Relaxed structures from a DFT study of interstitial Ni in SiC (P63mc)

They can include metastable forms and reference structures, such as a clean host or a free molecule. Learned potentials proposed many of the starting structures, and made any amorphous part.

A periodic cell (C92NiSi92, charge +1, atomic moments summing to 0.8 μB), relaxed in r2SCAN:
185
Lattice="1.5389 7.9964 10.0772 10.7724 7.9964 0 -9.2335 10.6619 0" pbc="T T T"
Si -3.075 5.331 0
Si -0.004 5.343 -0.001
Si 3.083 5.345 0.001
Si 6.153 5.332 0
Si -4.605 7.986 0
Si -1.537 7.998 0
Si -3.061 10.659 0.001
Si 0.006 10.662 -0.001
Si -1.54 13.324 -0.001
Ni -7.68 11.552 1.345
C 1.526 2.755 1.903
C 0 5.334 1.889
C 3.087 5.343 1.89
C -4.612 7.995 1.889
C -1.537 7.997 1.888
C 1.539 7.998 1.886
C 4.615 8.002 1.886
C 7.681 7.997 1.886
C -6.079 10.605 1.903
C -3.058 10.662 1.89
C 0.006 10.661 1.887
C 3.078 10.664 1.885
C 6.151 10.663 1.886
C 9.206 10.673 1.884
C -4.596 13.336 1.886
C -1.533 13.325 1.887
C 1.538 13.322 1.886
C 4.62 13.324 1.886
C 7.694 13.331 1.888
C -3.076 15.995 1.888
C -0.005 15.984 1.888
C 3.075 15.963 1.885
C 1.459 18.617 1.873
Si -1.545 4.456 2.524
Si 1.551 4.486 2.537
Si -3.071 7.107 2.523
Si 0.002 7.115 2.52
Si 3.081 7.12 2.518
Si 6.147 7.11 2.519
Si -4.567 9.762 2.538
Si -1.523 9.773 2.521
Si 1.543 9.776 2.516
Si 4.614 9.777 2.515
Si 7.676 9.771 2.521
Si -3.056 12.436 2.526
Si 0.004 12.435 2.519
Si 3.079 12.438 2.516
Si 6.157 12.438 2.518
Si -4.608 15.12 2.525
Si -1.543 15.099 2.522
Si 1.529 15.09 2.522
Si 4.628 15.091 2.522
Si -0.035 17.753 2.529
Si 10.706 9.84 2.586
Si -6.076 12.484 2.591
Si 3.102 17.679 2.588
C 1.539 4.452 4.42
C -0.003 7.108 4.411
C 3.078 7.11 4.411
C -4.606 9.769 4.422
C -1.536 9.773 4.413
C 1.539 9.774 4.409
C 4.617 9.774 4.409
C 7.692 9.773 4.413
C -6.146 12.443 4.442
C -3.074 12.438 4.418
C 0.001 12.438 4.411
C 3.078 12.44 4.409
C 6.156 12.439 4.411
C 9.232 12.438 4.415
C -4.614 15.105 4.417
C -1.539 15.101 4.415
C 1.537 15.102 4.415
C 4.618 15.104 4.414
C 7.694 15.103 4.414
C -3.079 17.77 4.412
C -0.008 17.764 4.417
C 3.077 17.762 4.443
C 1.532 20.437 4.442
Si -0.005 5.334 5.041
Si -1.541 7.996 5.036
Si 1.536 7.997 5.029
Si 4.618 7.998 5.031
Si -3.07 10.661 5.046
Si 0.002 10.662 5.033
Si 3.077 10.664 5.029
Si 6.152 10.664 5.034
Si -1.533 13.327 5.041
Si 1.539 13.325 5.037
Si 4.616 13.325 5.037
Si 7.691 13.327 5.041
Si -6.152 15.997 5.039
Si -3.073 15.994 5.038
Si -0.002 15.988 5.043
Si 6.157 15.987 5.045
Si 1.527 18.65 5.05
Si -1.543 18.657 5.04
Si 9.217 10.668 5.055
Si -4.6 13.335 5.057
Si 3.076 15.974 5.055
Si 4.627 18.649 5.052
Si 3.076 21.334 5.051
C 1.533 7.992 6.915
C -3.076 10.662 6.931
C -0.003 10.663 6.919
C 3.077 10.664 6.918
C 6.157 10.663 6.921
C -4.61 13.329 6.935
C -1.536 13.328 6.928
C 1.539 13.328 6.924
C 4.617 13.328 6.924
C 7.694 13.328 6.928
C 10.768 13.325 6.924
C -6.154 15.99 6.922
C -3.074 15.992 6.925
C 0 15.993 6.929
C 3.077 15.987 6.934
C 6.155 15.992 6.929
C 9.229 15.992 6.922
C -4.614 18.656 6.919
C -1.538 18.658 6.925
C 1.537 18.656 6.931
C 4.62 18.657 6.931
C -0.004 21.324 6.934
C 3.078 21.325 6.931
Si -0.009 8.888 7.538
Si 3.075 8.881 7.525
Si 1.532 11.552 7.541
Si 4.621 11.553 7.543
Si -7.696 16.872 7.54
Si -4.615 16.874 7.542
Si -3.073 19.55 7.543
Si -1.539 11.552 7.557
Si 7.692 11.553 7.559
Si -3.071 14.217 7.562
Si 0.001 14.217 7.558
Si 3.078 14.211 7.56
Si 6.155 14.216 7.558
Si 9.232 14.217 7.556
Si -1.537 16.882 7.558
Si 1.539 16.878 7.562
Si 4.616 16.878 7.561
Si 7.692 16.881 7.558
Si 0 19.546 7.561
Si 3.078 19.545 7.558
Si 6.159 19.547 7.562
Si 1.536 22.212 7.56
Si 4.62 22.211 7.559
C 3.062 8.874 9.388
C 1.521 11.564 9.437
C 4.631 11.563 9.44
C -4.61 16.858 9.438
C 10.745 16.888 9.433
C 3.08 19.547 9.449
C -3.056 19.552 9.44
C 3.071 24.851 9.435
C -1.54 11.552 9.452
C -3.072 14.213 9.454
C -0.001 14.22 9.453
C 3.078 14.215 9.454
C 6.157 14.221 9.452
C 9.231 14.215 9.452
C -1.537 16.882 9.454
C 1.539 16.882 9.454
C 4.615 16.883 9.453
C 7.688 16.884 9.451
C 0.005 19.545 9.453
C 6.157 19.548 9.453
C -1.54 22.213 9.454
C 1.536 22.206 9.453
C 4.618 22.209 9.452
Si 3.076 10.738 10.021
Si 12.239 15.953 10.004
Si -4.547 18.617 10.019
Si -0.007 10.663 10.069
Si 3.078 15.995 10.076
Si 6.152 15.997 10.076
Si 9.216 15.991 10.075
Si 4.618 18.659 10.075
Si 7.693 18.659 10.076
Si -3.073 21.325 10.072
Si 3.077 21.321 10.076
Si 6.159 21.323 10.076
Si 1.528 23.976 10.076
Si 4.616 23.982 10.07

A periodic cell (C48NiSi48, charge +2, atomic moments summing to 1.5 μB), relaxed in r2SCAN:
97
Lattice="0 0 10.0772 9.2335 5.3309 0 0 10.6619 0" pbc="T T T"
Ni 0.01 8.891 1.269
C 1.556 2.67 1.877
C 4.622 2.674 1.88
C 0.003 5.298 1.876
C 3.079 5.334 1.876
C 6.13 5.346 1.876
C 9.219 5.397 1.904
C 1.591 7.949 1.902
C 4.63 8.005 1.877
C 7.699 7.993 1.876
C 3.105 10.676 1.877
C 6.167 10.658 1.881
C 7.654 13.298 1.904
Si 0.018 1.826 2.524
Si 3.091 1.791 2.521
Si 1.556 4.436 2.519
Si 4.609 4.442 2.521
Si 3.13 7.094 2.525
Si 6.161 7.122 2.52
Si 4.637 9.774 2.522
Si 7.694 9.764 2.521
Si 6.133 12.422 2.537
Si 7.619 4.523 2.591
Si 0.032 6.999 2.591
Si 1.635 9.823 2.588
C 0.009 1.784 4.407
C 1.548 4.444 4.407
C 4.623 4.444 4.408
C 7.693 4.447 4.44
C 0.006 7.101 4.44
C 3.092 7.108 4.407
C 6.164 7.111 4.407
C 1.555 9.78 4.435
C 4.626 9.776 4.41
C 7.702 9.775 4.408
C 3.086 12.442 4.409
C 6.16 12.439 4.42
Si 0.007 0.014 5.039
Si 1.552 2.67 5.035
Si 4.621 2.669 5.038
Si 0.008 5.313 5.048
Si 3.086 5.329 5.034
Si 6.145 5.343 5.048
Si 1.558 7.992 5.039
Si 4.63 8.002 5.036
Si 7.699 8.001 5.034
Si 3.102 10.674 5.048
Si 6.164 10.66 5.039
Si 7.695 13.325 5.047
C 0.008 0.012 6.92
C 1.549 2.67 6.917
C 0.009 5.326 6.925
C 3.089 5.332 6.916
C 6.157 5.337 6.925
C 1.557 7.995 6.92
C 4.628 8 6.917
C 7.703 8.002 6.916
C 3.093 10.669 6.925
C 6.163 10.664 6.92
C 4.623 13.329 6.92
C 7.703 13.329 6.934
Si 1.558 0.9 7.536
Si 0.01 3.551 7.549
Si 3.088 3.557 7.546
Si 6.154 3.562 7.539
Si 1.552 6.209 7.535
Si 4.62 6.227 7.548
Si 7.692 6.233 7.534
Si 0.023 8.895 7.509
Si 3.1 8.893 7.537
Si 6.166 8.889 7.547
Si 7.704 11.54 7.54
Si 4.631 11.556 7.553
C 1.563 0.905 9.435
C 0.009 3.551 9.444
C 3.086 3.556 9.44
C 6.135 3.565 9.436
C 1.55 6.194 9.431
C 4.62 6.226 9.443
C 7.679 6.24 9.431
C 3.106 8.896 9.435
C 6.163 8.888 9.441
C 7.695 11.525 9.438
C 4.627 11.554 9.447
C 9.232 14.217 9.39
Si 0.002 0.108 9.993
Si 1.638 7.941 10
Si 7.625 13.286 9.978
Si 1.552 2.684 10.067
Si 4.609 2.664 10.07
Si 0.006 5.321 10.065
Si 3.097 5.321 10.066
Si 6.152 5.338 10.064
Si 4.64 7.996 10.067
Si 7.697 8.015 10.066
Si 3.092 10.669 10.065
Si 6.151 10.653 10.07

A periodic cell (C48NiSi48, charge +1, atomic moments summing to 0.8 μB), relaxed in r2SCAN:
97
Lattice="0 0 10.0772 9.2335 5.3309 0 0 10.6619 0" pbc="T T T"
C 1.56 2.671 1.849
C 3.116 5.358 1.845
C 4.629 2.679 1.87
C 6.17 5.34 1.869
C 0.012 5.354 1.851
C 1.553 8.007 1.869
C 4.63 8.011 1.869
C 7.694 8 1.856
C 0.011 10.648 1.852
C 3.087 10.67 1.871
C 6.146 10.684 1.852
C 7.702 13.337 1.87
Si 1.586 4.474 2.441
Si 0.012 1.752 2.457
Si 3.093 1.785 2.488
Si 7.702 4.448 2.497
Si 4.633 4.454 2.495
Si 0.011 7.124 2.486
Si 3.092 7.124 2.494
Si 6.161 7.117 2.489
Si 1.55 9.781 2.497
Si 4.622 9.784 2.498
Si 7.674 9.8 2.455
Si 6.164 12.452 2.498
Ni 0.049 3.589 4.097
C 0.021 1.699 4.386
C 7.696 4.447 4.392
C 1.651 4.502 4.366
C 4.635 4.451 4.391
C 3.091 7.129 4.391
C 6.137 7.102 4.385
C 0.016 7.169 4.385
C 1.547 9.789 4.393
C 4.618 9.781 4.393
C 7.63 9.838 4.392
C 3.136 12.428 4.386
C 6.168 12.446 4.394
Si 4.643 2.682 5.024
Si 6.165 5.328 5.024
Si 3.124 5.365 5.038
Si 1.562 8.019 5.024
Si 4.615 8.014 5.024
Si 3.087 10.655 5.024
Si 6.123 10.684 5.041
Si 7.688 13.347 5.024
Si 9.23 15.964 5.038
Si 1.654 2.572 5.109
Si 7.599 7.955 5.093
Si 9.197 10.814 5.107
C 0.009 0.005 6.915
C 1.564 2.668 6.949
C 4.63 2.678 6.907
C 3.097 5.347 6.916
C 6.168 5.341 6.907
C 0.01 5.359 6.949
C 1.552 8.01 6.907
C 4.626 8.009 6.907
C 7.695 8.001 6.937
C 3.087 10.672 6.908
C 6.159 10.675 6.917
C 7.703 13.339 6.907
Si 0.012 3.565 7.541
Si 6.167 3.566 7.545
Si 4.637 6.235 7.545
Si 0.011 8.887 7.545
Si 3.089 8.896 7.545
Si 4.619 11.566 7.546
Si 3.106 3.574 7.554
Si 1.566 6.242 7.553
Si 7.704 6.214 7.554
Si 6.151 8.902 7.554
Si 1.55 11.542 7.558
Si 7.689 11.573 7.558
C 0.012 3.566 9.43
C 3.097 3.571 9.437
C 6.169 3.566 9.436
C 1.558 6.234 9.436
C 4.64 6.238 9.431
C 7.709 6.225 9.437
C 0.012 8.887 9.431
C 3.091 8.897 9.435
C 6.164 8.902 9.437
C 1.55 11.553 9.438
C 4.62 11.568 9.433
C 7.699 11.565 9.439
Si 1.556 2.673 10.043
Si 0.011 5.348 10.044
Si 3.103 5.351 10.045
Si 7.702 8.005 10.046
Si 0.011 10.66 10.049
Si 6.155 10.68 10.049
Si 4.63 2.679 10.06
Si 6.169 5.341 10.059
Si 1.553 8.008 10.059
Si 4.628 8.01 10.059
Si 3.088 10.671 10.061
Si 7.704 13.339 10.06

A periodic cell (C48NiSi48, charge +2, net moment 2 μB), relaxed in HSE06:
97
Lattice="0 0 10.0772 9.2335 5.3309 0 0 10.6619 0" pbc="T T T"
C 4.7 2.713 1.847
C 1.537 7.897 1.847
C 7.608 8.044 1.847
C 0.009 0.005 1.909
C 1.537 2.652 1.908
C 3.082 5.311 1.888
C 6.169 5.344 1.888
C 4.596 8 1.888
C 9.226 10.642 1.888
C 3.066 10.666 1.908
C 6.141 10.675 1.889
C 7.713 13.332 1.889
Si 3.236 1.868 2.442
Si 9.071 7.2 2.44
Si 1.537 9.586 2.441
Si 1.537 4.449 2.536
Si 7.686 4.437 2.537
Si 4.636 4.469 2.521
Si 3.089 7.074 2.521
Si 6.118 7.111 2.521
Si 4.622 9.768 2.536
Si 7.671 9.8 2.521
Si 6.188 12.442 2.521
Si 9.218 12.405 2.521
Ni 1.535 0.886 3.33
C 3.079 1.777 4.412
C 4.613 4.44 4.411
C 7.678 4.433 4.423
C 1.538 4.459 4.423
C 3.077 7.11 4.412
C 6.156 7.106 4.412
C 9.23 7.109 4.412
C 1.538 9.769 4.411
C 4.631 9.764 4.423
C 7.696 9.771 4.412
C 6.152 12.436 4.411
C 9.231 12.44 4.412
Si 4.634 2.675 5.048
Si 3.083 5.337 5.048
Si 6.146 5.332 5.048
Si 1.538 7.975 5.048
Si 4.618 7.987 5.047
Si 7.676 8.006 5.048
Si 6.164 10.663 5.048
Si 9.227 10.667 5.048
Si 7.691 13.318 5.048
Si 1.538 2.729 5.093
Si 9.176 5.298 5.094
Si 3.133 10.629 5.093
C 1.539 2.667 6.947
C 4.615 2.664 6.928
C 3.081 5.329 6.929
C 6.154 5.334 6.928
C 9.23 5.328 6.948
C 1.538 7.997 6.928
C 4.614 7.994 6.928
C 7.696 7.995 6.928
C 3.08 10.659 6.948
C 6.156 10.665 6.928
C 9.23 10.66 6.928
C 7.696 13.324 6.928
Si 3.084 3.559 7.565
Si 6.163 3.558 7.552
Si 1.54 6.21 7.551
Si 4.617 6.219 7.563
Si 7.686 6.221 7.566
Si 3.08 8.876 7.565
Si 6.149 8.889 7.551
Si 9.229 8.89 7.565
Si 1.539 11.549 7.562
Si 7.695 11.55 7.563
Si 4.625 11.552 7.566
Si 9.231 14.207 7.566
C 6.171 3.562 9.44
C 1.54 6.202 9.44
C 6.142 8.894 9.44
C 1.54 0.888 9.454
C 3.081 3.55 9.46
C 4.617 6.22 9.458
C 7.697 6.223 9.46
C 0.005 8.884 9.46
C 3.074 8.884 9.46
C 9.232 8.881 9.46
C 4.616 11.554 9.46
C 7.695 11.55 9.457
Si 4.64 2.678 10.038
Si 1.538 7.969 10.037
Si 7.671 8.009 10.038
Si 0.005 0.003 10.063
Si 1.539 2.659 10.063
Si 3.08 5.327 10.073
Si 6.157 5.334 10.073
Si 4.613 7.996 10.073
Si 3.072 10.664 10.063
Si 6.154 10.665 10.073
Si 9.231 10.658 10.073
Si 7.697 13.326 10.073

A periodic cell (C48NiSi48, charge +1, net moment 1 μB), relaxed in HSE06:
97
Lattice="0 0 10.0772 9.2335 5.3309 0 0 10.6619 0" pbc="T T T"
Si 4.617 2.667 0.004
Si 3.079 5.343 0.009
Si 6.14 5.329 0.007
Si 1.535 7.991 0.003
Si 4.623 7.987 0.009
Si 7.686 7.999 0.003
Si 6.166 10.659 0.009
Si 9.227 10.673 0.009
Si 7.684 13.317 0.008
Ni 1.55 11.552 1.349
C 1.526 2.745 1.906
C 4.637 2.678 1.895
C 0 5.331 1.897
C 3.084 5.338 1.897
C 6.15 5.333 1.896
C 9.163 5.298 1.88
C 1.535 7.963 1.895
C 4.616 7.997 1.897
C 7.66 8.013 1.894
C 3.145 10.615 1.914
C 6.163 10.665 1.897
C 7.692 13.32 1.896
Si 1.548 4.48 2.542
Si 4.616 4.456 2.534
Si 3.088 7.103 2.533
Si 6.142 7.103 2.532
Si 4.654 9.76 2.543
Si 7.695 9.786 2.532
Si 6.166 12.433 2.534
Si 9.222 12.43 2.533
Si 7.665 15.085 2.537
Si 9.152 7.176 2.598
Si 1.565 9.671 2.6
Si 3.165 12.481 2.605
C 4.612 4.442 4.424
C 7.683 4.436 4.423
C 1.538 4.454 4.426
C 3.078 7.109 4.424
C 6.154 7.105 4.423
C 4.626 9.767 4.427
C 7.695 9.774 4.424
C 6.153 12.436 4.424
C 9.23 12.44 4.424
C 3.082 1.78 4.453
C 9.226 7.11 4.451
C 1.536 9.767 4.452
Si 6.149 5.329 5.049
Si 9.217 5.323 5.05
Si 9.231 10.667 5.05
Si 7.69 13.324 5.049
Si 1.536 2.681 5.053
Si 4.629 2.673 5.061
Si 3.079 5.335 5.052
Si 1.538 7.98 5.058
Si 4.619 7.992 5.05
Si 7.679 8.004 5.058
Si 3.09 10.653 5.053
Si 6.159 10.662 5.052
C 1.536 2.67 6.933
C 4.619 2.667 6.939
C 3.077 5.332 6.935
C 6.15 5.329 6.932
C 9.225 5.327 6.93
C 1.537 7.989 6.936
C 4.617 7.993 6.934
C 7.686 8 6.935
C 3.079 10.659 6.934
C 6.156 10.662 6.935
C 9.23 10.665 6.934
C 7.69 13.325 6.933
Si 1.535 0.887 7.538
Si 3.083 3.559 7.555
Si 6.157 3.556 7.567
Si 1.538 6.215 7.566
Si 4.615 6.218 7.565
Si 7.682 6.223 7.55
Si 3.078 8.875 7.554
Si 6.15 8.887 7.566
Si 9.224 8.891 7.553
Si 4.623 11.553 7.556
Si 7.693 11.55 7.565
Si 9.23 14.205 7.551
C 1.52 0.883 9.404
C 3.093 3.57 9.45
C 7.663 6.228 9.442
C 3.082 8.86 9.447
C 9.211 8.904 9.445
C 9.225 14.188 9.443
C 6.154 3.554 9.463
C 1.538 6.218 9.462
C 4.614 6.219 9.459
C 6.152 8.886 9.461
C 4.637 11.557 9.45
C 7.692 11.551 9.46
Si 1.533 2.751 10.02
Si 9.152 5.286 10.005
Si 3.149 10.616 10.024

A periodic cell (C48NiSi48), relaxed in HSE06:
97
Lattice="0 0 10.0772 9.2335 5.3309 0 0 10.6619 0" pbc="T T T"
Si 4.614 2.666 0.007
Si 3.082 5.343 0.011
Si 6.146 5.33 0.012
Si 1.539 7.995 0.007
Si 4.623 7.991 0.012
Si 7.694 7.998 0.008
Si 6.163 10.66 0.011
Si 9.229 10.672 0.012
Si 7.686 13.32 0.012
Ni 1.531 0.889 1.284
C 4.632 2.676 1.894
C 1.54 2.758 1.93
C 3.081 5.339 1.898
C 6.144 5.331 1.899
C 9.15 5.282 1.931
C 1.537 7.977 1.894
C 4.62 7.989 1.899
C 7.676 8.006 1.895
C 3.155 10.618 1.93
C 6.162 10.66 1.898
C 9.227 10.669 1.899
C 7.687 13.316 1.899
Si 4.612 4.45 2.53
Si 7.662 4.423 2.537
Si 1.536 4.475 2.536
Si 3.082 7.106 2.53
Si 6.148 7.102 2.529
Si 4.64 9.758 2.536
Si 7.693 9.78 2.531
Si 6.157 12.431 2.529
Si 9.223 12.436 2.529
Si 3.129 1.808 2.572
Si 9.176 7.138 2.573
Si 1.534 9.71 2.573
C 3.078 1.778 4.442
C 4.612 4.442 4.425
C 7.678 4.433 4.427
C 1.536 4.458 4.427
C 3.078 7.11 4.425
C 6.155 7.104 4.424
C 9.228 7.109 4.443
C 1.536 9.769 4.443
C 4.628 9.764 4.427
C 7.696 9.772 4.426
C 6.151 12.435 4.424
C 9.229 12.441 4.424
Si 1.537 2.679 5.044
Si 3.076 5.334 5.049
Si 9.219 5.324 5.043
Si 4.619 7.994 5.05
Si 3.088 10.655 5.043
Si 6.158 10.659 5.048
Si 7.689 13.324 5.05
Si 4.62 2.668 5.053
Si 6.151 5.329 5.05
Si 1.537 7.989 5.052
Si 7.687 7.998 5.055
Si 9.232 10.666 5.05
C 1.537 2.671 6.927
C 4.62 2.669 6.935
C 3.077 5.332 6.935
C 6.153 5.331 6.936
C 1.537 7.991 6.934
C 4.616 7.994 6.936
C 7.689 7.998 6.937
C 3.081 10.658 6.925
C 6.155 10.662 6.935
C 9.23 10.663 6.937
C 7.692 13.325 6.936
C 9.227 15.988 6.926
Si 1.538 0.888 7.538
Si 3.081 3.556 7.559
Si 6.158 3.555 7.569
Si 1.538 6.216 7.566
Si 4.616 6.219 7.566
Si 7.692 6.22 7.559
Si 0 8.88 7.56
Si 3.076 8.881 7.559
Si 6.152 8.887 7.567
Si 9.229 8.886 7.56
Si 4.618 11.553 7.558
Si 7.693 11.55 7.566
C 1.539 11.549 9.373
C 3.091 3.571 9.452
C 6.155 3.555 9.463
C 1.539 6.218 9.46
C 4.619 6.222 9.459
C 7.676 6.225 9.453
C 3.084 8.867 9.453
C 6.156 8.886 9.461
C 9.222 8.9 9.454
C 4.635 11.555 9.452
C 7.694 11.55 9.459
C 9.227 14.196 9.453
Si 1.54 2.724 10.043
Si 9.179 5.298 10.043
Si 3.128 10.633 10.043

A periodic cell (C48NiSi48, charge +4), relaxed in HSE06:
97
Lattice="0 0 10.0772 9.2335 5.3309 0 0 10.6619 0" pbc="T T T"
C 4.707 2.718 1.841
C 1.539 7.881 1.845
C 7.594 8.054 1.846
C 0.046 0.028 1.946
C 1.53 2.642 1.913
C 3.084 5.303 1.887
C 6.183 5.347 1.89
C 4.589 8.003 1.887
C 9.226 10.633 1.887
C 3.052 10.668 1.914
C 6.134 10.68 1.886
C 7.722 13.342 1.891
Si 3.255 1.879 2.431
Si 9.05 7.235 2.433
Si 1.556 9.552 2.436
Si 4.645 4.473 2.519
Si 3.094 7.067 2.519
Si 6.113 7.114 2.522
Si 7.666 9.809 2.519
Si 6.196 12.446 2.519
Si 9.218 12.398 2.523
Si 7.688 4.438 2.564
Si 1.542 4.461 2.553
Si 4.633 9.766 2.552
Ni 1.522 0.88 3.258
C 3.012 1.738 4.373
C 0.042 1.755 4.384
C 4.603 4.436 4.406
C 7.673 4.429 4.434
C 1.538 4.463 4.428
C 3.076 7.12 4.41
C 6.156 7.098 4.412
C 1.542 9.815 4.384
C 4.634 9.762 4.428
C 7.703 9.766 4.41
C 6.142 12.429 4.405
C 9.226 12.443 4.412
Si 4.642 2.681 5.045
Si 7.649 8.011 5.05
Si 1.53 2.739 5.103
Si 3.078 5.337 5.059
Si 6.14 5.329 5.062
Si 1.528 7.95 5.052
Si 4.615 7.989 5.06
Si 3.137 10.617 5.101
Si 6.161 10.659 5.058
Si 9.225 10.663 5.06
Si 7.684 13.314 5.062
Si 9.163 15.951 5.108
C 1.539 2.669 6.947
C 4.601 2.655 6.915
C 3.083 5.334 6.933
C 6.152 5.332 6.935
C 1.538 8.01 6.921
C 4.616 7.992 6.934
C 7.708 7.986 6.92
C 3.081 10.659 6.946
C 6.161 10.664 6.933
C 9.23 10.663 6.934
C 7.695 13.323 6.935
C 9.231 15.99 6.949
Si 6.162 3.557 7.549
Si 3.079 3.558 7.566
Si 1.539 6.207 7.551
Si 4.617 6.219 7.574
Si 7.686 6.214 7.572
Si 3.081 8.88 7.568
Si 6.145 8.89 7.55
Si 9.231 8.889 7.568
Si 1.539 11.549 7.554
Si 4.622 11.548 7.565
Si 7.695 11.549 7.573
Si 9.225 14.21 7.573
C 1.544 0.891 9.441
C 6.172 3.562 9.437
C 1.541 6.204 9.437
C 6.144 8.894 9.436
C 3.083 3.551 9.461
C 4.62 6.219 9.465
C 7.704 6.224 9.471
C 0.009 8.89 9.472
C 3.075 8.884 9.466
C 9.231 8.883 9.465
C 4.617 11.555 9.462
C 7.697 11.553 9.464
Si 1.543 2.656 10.044
Si 4.646 2.682 10.03
Si 1.54 7.966 10.032
Si 7.669 8.013 10.032
Si 3.071 10.669 10.045
Si 0.022 0.013 10.052
Si 0.001 5.33 10.071
Si 3.081 5.33 10.07
Si 6.161 5.332 10.073
Si 4.616 7.997 10.071
Si 6.157 10.666 10.069
Si 7.698 13.33 10.073

A periodic cell (C48NiSi48, charge +2), relaxed in HSE06:
97
Lattice="0 0 10.0772 9.2335 5.3309 0 0 10.6619 0" pbc="T T T"
Si 3.079 5.332 0.001
Si 6.156 5.332 0
Si 4.619 7.99 0.005
Si 6.158 10.662 0
Si 9.23 10.666 0.005
Si 7.696 13.326 -0.001
C 4.652 2.685 1.849
C 1.541 2.675 1.866
C 3.079 5.331 1.892
C 6.159 5.332 1.889
C 1.54 7.981 1.881
C 4.619 7.993 1.894
C 7.683 8.004 1.881
C 3.089 10.657 1.863
C 6.158 10.661 1.892
C 9.232 10.664 1.894
C 7.698 13.328 1.889
C 9.231 15.99 1.883
Si 3.123 12.462 2.394
Si 1.538 4.448 2.5
Si 4.62 4.448 2.505
Si 3.079 7.106 2.514
Si 6.152 7.103 2.513
Si 9.211 7.12 2.464
Si 1.542 9.746 2.465
Si 4.622 9.769 2.499
Si 7.694 9.774 2.514
Si 6.163 12.437 2.504
Si 9.228 12.437 2.513
Si 7.691 15.101 2.505
Ni 1.694 0.983 4.255
C 3.215 12.502 4.319
C 7.665 4.425 4.408
C 1.536 4.492 4.407
C 4.61 4.453 4.408
C 3.071 7.119 4.415
C 6.152 7.095 4.412
C 9.187 7.117 4.402
C 1.532 9.728 4.4
C 4.663 9.746 4.407
C 7.702 9.761 4.416
C 6.164 12.425 4.407
C 9.22 12.44 4.412
Si 3.084 5.345 5.05
Si 6.141 5.332 5.048
Si 4.62 7.962 5.049
Si 6.173 10.66 5.049
Si 9.206 10.685 5.049
Si 7.69 13.314 5.048
Si 9.116 5.268 5.118
Si 1.516 7.95 5.064
Si 7.641 8.003 5.066
Si 4.683 13.364 5.069
Si 1.369 2.861 5.175
Si 3.168 10.429 5.173
C 4.618 2.666 6.936
C 3.076 5.335 6.928
C 6.151 5.329 6.927
C 1.533 7.994 6.936
C 4.615 7.99 6.93
C 7.69 7.992 6.937
C 6.159 10.658 6.928
C 9.227 10.663 6.931
C 7.691 13.324 6.927
C 1.525 2.686 6.98
C 9.218 5.321 6.951
C 3.09 10.639 6.98
Si 3.091 3.57 7.573
Si 6.165 3.558 7.566
Si 1.536 6.211 7.569
Si 4.617 6.215 7.569
Si 7.676 6.221 7.579
Si 3.08 8.849 7.595
Si 6.147 8.885 7.57
Si 9.204 8.905 7.597
Si 1.533 11.545 7.562
Si 4.639 11.553 7.573
Si 7.692 11.552 7.569
Si 9.226 14.197 7.579
C 1.541 0.889 9.445
C 6.17 3.562 9.446
C 3.086 3.558 9.452
C 1.539 6.213 9.455
C 4.619 6.218 9.458
C 7.694 6.223 9.459
C 0.004 8.88 9.459
C 3.079 8.87 9.465
C 6.151 8.886 9.456
C 9.222 8.891 9.466
C 4.625 11.554 9.452
C 7.696 11.552 9.458
Si 4.636 2.675 10.05
Si 1.536 2.674 10.053
Si 1.538 7.984 10.074
Si 7.684 8 10.074
Si 3.085 10.653 10.052
Si 9.231 15.99 10.065

A periodic cell (C48NiSi48, charge +2, net moment 2 μB), relaxed in DD-RSH-CAM:
97
Lattice="0 0 10.0772 9.2335 5.3309 0 0 10.6619 0" pbc="T T T"
C 4.706 2.717 1.844
C 1.537 7.89 1.844
C 7.602 8.048 1.844
C 0.01 0.005 1.91
C 1.537 2.651 1.909
C 3.083 5.31 1.888
C 6.169 5.346 1.888
C 4.595 7.999 1.888
C 9.225 10.641 1.888
C 3.065 10.667 1.909
C 6.141 10.677 1.889
C 7.714 13.331 1.888
Si 3.245 1.873 2.436
Si 9.062 7.205 2.434
Si 1.537 9.576 2.434
Si 1.537 4.448 2.535
Si 7.686 4.438 2.535
Si 4.637 4.47 2.521
Si 3.089 7.073 2.521
Si 6.117 7.112 2.521
Si 4.62 9.768 2.535
Si 7.67 9.801 2.521
Si 6.189 12.443 2.521
Si 9.217 12.403 2.521
Ni 1.536 0.886 3.338
C 3.084 1.78 4.412
C 4.613 4.44 4.412
C 7.675 4.431 4.423
C 1.538 4.462 4.422
C 3.077 7.11 4.412
C 6.156 7.106 4.412
C 9.225 7.112 4.412
C 1.538 9.763 4.411
C 4.633 9.762 4.423
C 7.696 9.771 4.412
C 6.152 12.436 4.412
C 9.232 12.44 4.412
Si 3.084 5.338 5.048
Si 6.145 5.333 5.048
Si 1.538 7.975 5.05
Si 4.619 7.986 5.047
Si 7.676 8.006 5.05
Si 6.165 10.663 5.047
Si 9.226 10.668 5.047
Si 7.691 13.317 5.047
Si 1.539 2.735 5.096
Si 4.634 2.675 5.05
Si 9.171 5.295 5.096
Si 3.138 10.626 5.096
C 1.539 2.667 6.948
C 4.616 2.664 6.93
C 3.081 5.329 6.928
C 6.154 5.334 6.928
C 9.23 5.328 6.949
C 1.538 7.996 6.93
C 4.614 7.994 6.928
C 7.694 7.996 6.93
C 3.08 10.659 6.949
C 6.156 10.665 6.928
C 9.23 10.66 6.928
C 7.696 13.324 6.928
Si 3.085 3.559 7.566
Si 6.164 3.559 7.552
Si 1.54 6.209 7.551
Si 4.617 6.219 7.563
Si 7.686 6.222 7.566
Si 3.08 8.875 7.566
Si 6.148 8.889 7.551
Si 9.228 8.89 7.566
Si 1.539 11.549 7.563
Si 7.695 11.55 7.563
Si 4.626 11.552 7.566
Si 9.231 14.206 7.566
C 6.172 3.563 9.44
C 1.54 6.201 9.44
C 6.141 8.894 9.44
C 1.54 0.888 9.454
C 3.082 3.55 9.46
C 4.617 6.22 9.457
C 7.697 6.224 9.461
C 0.005 8.884 9.461
C 3.074 8.884 9.46
C 9.232 8.881 9.46
C 4.616 11.554 9.46
C 7.695 11.55 9.457
Si 4.641 2.679 10.035
Si 1.538 7.967 10.035
Si 7.67 8.01 10.035
Si 0.005 0.002 10.064
Si 1.539 2.659 10.064
Si 3.08 5.327 10.073
Si 6.157 5.334 10.073
Si 4.613 7.996 10.073
Si 3.073 10.664 10.065
Si 6.154 10.665 10.073
Si 9.231 10.658 10.073
Si 7.697 13.326 10.073
